Relaxed surfaces of KZn2Sb2 (I4/mmm)

Miller indices refer to the conventional cell with roughly a = 4.1 Å, c = 16.2 Å. A slab's termination, or an adsorbate's site, needn't be the most stable one. Unless it was free, the lattice is the bulk crystal's, which may come from another functional.

A (001) slab (4 K, 8 Sb and 8 Zn atoms), relaxed in r2SCAN:
20
Lattice="5.8338 0 0 0 5.8338 0 0 0 31.8546" pbc="T T F"
K 0 0 8.35
Sb 2.917 0 10.1
Sb 0 2.917 10.1
Zn 1.461 1.461 11.854
Zn 4.372 1.461 11.854
Zn 1.461 4.372 11.854
Zn 4.372 4.372 11.854
Sb 0 0 13.617
Sb 2.917 2.917 13.626
K 2.917 0 15.927
K 0 2.917 15.927
Sb 0 0 18.229
Sb 2.917 2.917 18.237
Zn 1.455 1.455 20.001
Zn 4.378 1.455 20.001
Zn 1.455 4.378 20.001
Zn 4.378 4.378 20.001
Sb 2.917 0 21.754
Sb 0 2.917 21.754
K 2.917 2.917 23.504

A (001) slab (2 K, 4 Sb and 4 Zn atoms), relaxed in r2SCAN with the first 4 atoms held:
10
Lattice="4.1251 0 0 0 4.1251 0 0 0 29.5443" pbc="T T F"
Zn 2.063 0 11.854
Zn 0 2.063 11.854
Sb 0 0 13.617
K 2.063 2.063 15.927
K 0 0 8.496
Sb 2.063 2.063 10.119
Sb 0 0 18.205
Zn 2.063 0 20.001
Zn 0 2.063 20.001
Sb 2.063 2.063 21.821

A (103) slab (5 K, 10 Sb and 10 Zn atoms), relaxed in r2SCAN:
25
Lattice="4.1251 0 0 -2.0626 10.2306 0 0 0 30.343" pbc="T T F"
Zn 2.063 3.187 8.159
Sb 2.063 0.571 8.393
Sb 0 4.675 8.626
K 2.063 7.796 8.723
Zn 0 2.047 9.543
Zn 2.063 0.626 11.085
K 2.063 4.987 11.712
Sb 0 8.139 11.801
Sb 0 1.98 12.28
Zn 2.063 9.597 12.744
Zn 0 8.556 14.447
Sb 0 5.846 14.828
K 2.063 2.746 15.171
Sb 2.063 9.876 15.515
Zn 2.063 7.166 15.896
Zn 0 6.126 17.599
Sb 0 3.511 18.063
Sb 2.063 7.583 18.542
K 2.063 0.505 18.631
Zn 2.063 4.865 19.258
Zn 0 3.445 20.8
K 0 7.926 21.62
Sb 0 0.817 21.717
Sb 2.063 4.921 21.95
Zn 2.063 2.305 22.184

A (105) slab (12 K, 24 Sb and 24 Zn atoms), relaxed in r2SCAN:
60
Lattice="8.2503 0 0 -2.0626 13.1428 0 0 0 30.9032" pbc="T T F"
K 0.004 0.603 8.07
Sb 2.166 3.238 8.267
Sb 6.083 3.233 8.27
Zn 2.068 5.781 8.826
Zn 6.182 5.775 8.823
Zn 0 4.256 9.707
Sb -0.004 7.064 9.687
Sb 4.128 7.097 9.674
Zn 4.125 4.324 9.863
K 2.058 9.926 10.417
K 6.193 9.886 10.569
Sb 0.014 12.863 10.825
Sb 4.111 12.863 10.827
Zn 2.076 2.491 10.857
Zn 6.174 2.494 10.863
Zn 0 0.822 12.186
Zn 4.125 0.833 12.187
Sb 0.002 3.478 12.385
Sb 4.123 3.471 12.449
K 2.065 6.514 12.721
K 6.186 6.497 12.735
Sb 0.011 9.561 13.491
Sb 4.114 9.577 13.478
Zn -0.006 12.33 13.46
Zn 4.131 12.342 13.465
Zn 6.188 10.747 14.737
Zn 2.062 10.756 14.753
Sb 0.003 0.295 14.889
Sb 4.121 0.292 14.886
K 2.046 3.439 15.452
K 6.204 3.425 15.451
Sb -0.003 6.569 16.014
Sb 4.129 6.572 16.017
Zn 0 9.259 16.166
Zn 4.125 9.251 16.15
Zn 2.057 7.665 17.438
Zn 6.194 7.677 17.443
Sb 2.073 10.43 17.425
Sb 6.177 10.446 17.412
K 2.065 0.367 18.168
K 6.186 0.35 18.182
Sb -0.002 3.386 18.519
Sb 4.127 3.393 18.455
Zn 0 6.042 18.717
Zn 4.125 6.032 18.716
Zn 2.076 4.37 20.041
Zn 6.174 4.373 20.046
Sb 2.077 7.144 20.077
Sb 6.173 7.144 20.078
K -0.006 10.121 20.334
K 4.13 10.081 20.486
Zn 4.126 2.54 21.04
Zn 0 2.608 21.196
Sb 2.059 12.91 21.23
Sb 6.191 12.943 21.217
Zn 2.068 1.089 22.081
Zn 6.183 1.083 22.077
Sb 2.168 3.632 22.634
Sb 6.084 3.626 22.636
K -0.004 6.261 22.833
